Relaxed structures: In0.5Ga0.5As/In0.5Al0.4375Ga0.0625As on GaAs0.375Sb0.625(001)

Each layer is strained to the substrate's lattice, and an alloy is one quasirandom cell.

A superlattice of the two layers (Al11As48Ga13In24), relaxed in r2SCAN:
96
Lattice="8.3962 0 0 0 8.3962 0 0 0 34.7745" pbc="T T T"
Ga 8.393 4.235 0.639
Ga 4.196 4.231 0.673
Ga 4.201 8.36 0.674
In 8.391 8.36 0.689
As 2.09 4.203 1.984
As 6.299 4.299 2.023
As 2.212 0.002 2.099
As 6.182 8.29 2.14
Ga 6.255 6.253 3.54
In 2.14 2.143 3.593
In 6.262 2.135 3.551
In 2.132 6.26 3.593
As 8.272 6.295 4.951
As 8.388 2.092 5.072
As 4.316 6.188 5.071
As 4.214 2.207 5.188
Ga 4.243 4.234 6.577
In 8.352 4.233 6.566
In 4.241 8.361 6.577
In 8.345 8.352 6.573
As 2.203 4.303 7.962
As 6.191 4.201 8.086
As 2.094 8.286 8.075
As 6.294 0.005 8.201
In 2.131 2.131 9.466
Ga 6.256 2.138 9.494
Ga 2.138 6.258 9.455
Ga 6.263 6.267 9.476
As 0.001 6.186 10.761
As 8.289 2.209 10.869
As 4.202 6.299 10.872
As 4.299 2.093 10.978
Ga 4.23 4.23 12.26
Ga 8.354 4.234 12.261
Ga 4.238 8.361 12.294
In 8.356 8.36 12.251
As 2.105 4.201 13.536
As 2.188 0.004 13.641
As 6.278 4.3 13.674
As 6.209 8.291 13.78
In 2.136 2.138 15.147
In 2.13 6.265 15.143
In 6.259 2.13 15.193
Ga 6.254 6.261 15.181
As 8.305 6.204 16.565
As 0.021 2.191 16.682
As 4.28 6.281 16.679
As 4.175 2.107 16.794
Al 0 4.232 18.039
Al 4.2 4.227 18.069
In 0.006 8.359 18.08
Al 4.199 8.363 18.06
As 6.303 4.203 19.366
As 2.096 4.316 19.406
As 6.183 0.002 19.485
As 2.22 8.289 19.526
In 2.135 2.14 20.931
Al 2.133 6.264 20.933
In 6.26 2.141 20.981
In 6.262 6.262 20.984
As 0.121 6.296 22.342
As 0.013 2.096 22.46
As 4.072 6.183 22.458
As 4.184 2.208 22.575
In 0.049 4.235 23.961
Al 4.16 4.233 23.961
In 0.05 8.355 23.961
In 4.157 8.359 23.959
As 6.195 4.305 25.35
As 2.217 4.202 25.478
As 6.301 8.29 25.462
As 2.103 0.003 25.592
Ga 6.259 6.262 26.845
Al 2.134 2.133 26.866
In 6.262 2.133 26.858
Al 2.13 6.269 26.856
As 0.002 6.18 28.142
As 0.111 2.213 28.25
As 4.191 6.301 28.26
As 4.085 2.094 28.366
Al 0.039 4.231 29.648
Al 4.168 4.228 29.639
In 0.044 8.361 29.629
Al 4.165 8.366 29.669
As 6.291 4.202 30.901
As 6.21 0.005 31.015
As 2.117 4.311 31.044
As 2.197 8.292 31.158
In 6.264 2.141 32.521
In 6.265 6.264 32.519
In 2.134 2.137 32.566
Al 2.133 6.264 32.559
As 0.088 6.21 33.94
As 4.113 6.283 34.045
As 8.375 2.188 34.056
As 4.222 2.107 34.159
